Relaxed structures: R32 Ni3S2(10-11) on P63/mmc TaS2(0001)

3 cells of Ni3S2(10-11) on 5 of TaS2(0001), with [10-1-2] along [1-100]; the film is strained by +0.7% and −2.2% in the plane and +1.0% along its normal. The learned potential PET-MAD placed the film on the substrate, for up to three pairs of terminations. DFT then relaxed up to 6 Å on each side of the interface, with the rest of the substrate held and the rest of the film rigid, and the same atoms of each slab alone.

The interface (27 Ni, 38 S and 10 Ta atoms), relaxed in r2SCAN+rVV10:
75
Lattice="0 5.7538 0 -8.3049 -2.8769 0 0 0 35.84" pbc="T T F"
S -4.988 -0.953 7.061
S -6.649 1.924 7.061
S -3.327 1.924 7.061
S -0.005 1.924 7.061
S -1.666 4.801 7.061
Ta -6.647 0.008 8.621
Ta -3.325 0.008 8.621
Ta -0.003 0.008 8.621
Ta -4.986 2.885 8.621
Ta -1.664 2.885 8.621
S -4.984 -0.948 10.166
S -6.645 1.929 10.166
S -3.323 1.929 10.166
S -0.001 1.929 10.166
S -1.662 4.806 10.166
S -8.29 0.929 13.038
S -1.719 0.977 13.047
S -6.619 -1.923 13.131
S -3.375 3.886 13.134
S -4.997 1.051 13.189
Ta -0.065 -0.005 14.542
Ta -1.695 2.892 14.59
Ta -6.625 -0.014 14.653
Ta -3.353 0.028 14.685
Ta -4.955 2.976 14.774
S -1.645 0.996 16.137
S -0.014 3.837 16.068
S -6.808 -1.951 16.222
S -5.021 1.019 16.28
S -3.235 3.925 16.308
Ni -7.488 -2.037 18.427
Ni -4.946 1.016 18.547
Ni -2.316 3.919 18.57
S -0.217 4.649 18.706
S -5.601 -1.046 18.774
S -2.92 1.819 18.751
Ni -7.133 0.301 19.596
Ni -1.568 0.349 19.638
Ni -4.368 3.189 19.71
S -0.107 1.712 20.614
Ni -4.985 -0.377 20.734
S -5.689 1.722 20.658
Ni -7.755 2.479 20.663
Ni -2.198 2.491 20.716
S -2.895 4.622 20.66
Ni -7.743 -1.796 22.667
S -5.676 -1.058 22.724
Ni -4.975 1.088 22.683
S -2.896 1.82 22.709
Ni -2.201 3.964 22.678
S -0.128 4.699 22.701
Ni -7.103 0.364 23.708
Ni -1.566 0.364 23.708
Ni -4.334 3.241 23.708
Ni -4.976 -0.355 24.738
S -5.67 1.79 24.704
S -0.133 1.79 24.704
Ni -7.745 2.522 24.738
Ni -2.208 2.522 24.738
S -2.901 4.667 24.704
Ni -7.753 -1.728 26.693
S -5.66 -1.029 26.746
Ni -4.985 1.149 26.693
S -2.891 1.847 26.746
Ni -2.217 4.026 26.693
S -0.123 4.724 26.746
Ni -7.083 0.368 27.79
Ni -1.547 0.368 27.79
Ni -4.315 3.245 27.79
Ni -4.838 -0.294 28.661
Ni -7.606 2.583 28.661
Ni -2.07 2.583 28.661
S -5.629 1.734 28.799
S -0.092 1.734 28.799
S -2.86 4.611 28.799

The strained slab of R32 Ni3S2(10-11) alone (27 Ni and 18 S atoms), relaxed in r2SCAN+rVV10:
45
Lattice="0 5.7538 0 -8.3049 -2.8769 0 0 0 24" pbc="T T F"
S -5.634 -0.985 6.895
S -2.866 1.892 6.894
S -0.097 4.769 6.895
Ni -7.62 -1.832 7.043
Ni -4.851 1.045 7.043
Ni -2.083 3.922 7.043
Ni -7.095 0.384 7.923
Ni -1.558 0.384 7.923
Ni -4.326 3.26 7.923
Ni -4.984 -0.389 9.011
S -5.667 1.786 8.96
S -0.131 1.786 8.96
Ni -7.752 2.488 9.011
Ni -2.215 2.488 9.011
S -2.899 4.663 8.96
Ni -7.757 -1.775 10.97
S -5.678 -1.042 11.002
Ni -4.988 1.101 10.97
S -2.91 1.835 11.002
Ni -2.22 3.978 10.97
S -0.142 4.712 11.002
Ni -7.114 0.381 12.003
Ni -1.577 0.381 12.003
Ni -4.346 3.258 12.003
Ni -4.987 -0.338 13.033
S -5.681 1.807 12.999
S -0.144 1.807 12.999
Ni -7.756 2.539 13.033
Ni -2.219 2.539 13.033
S -2.913 4.684 12.999
Ni -7.765 -1.71 14.988
S -5.671 -1.012 15.041
Ni -4.996 1.166 14.988
S -2.902 1.864 15.041
Ni -2.228 4.043 14.988
S -0.134 4.741 15.041
Ni -7.094 0.385 16.085
Ni -1.558 0.385 16.085
Ni -4.326 3.262 16.085
Ni -4.849 -0.277 16.957
Ni -7.617 2.6 16.957
Ni -2.081 2.6 16.957
S -5.64 1.751 17.094
S -0.103 1.751 17.094
S -2.872 4.628 17.094
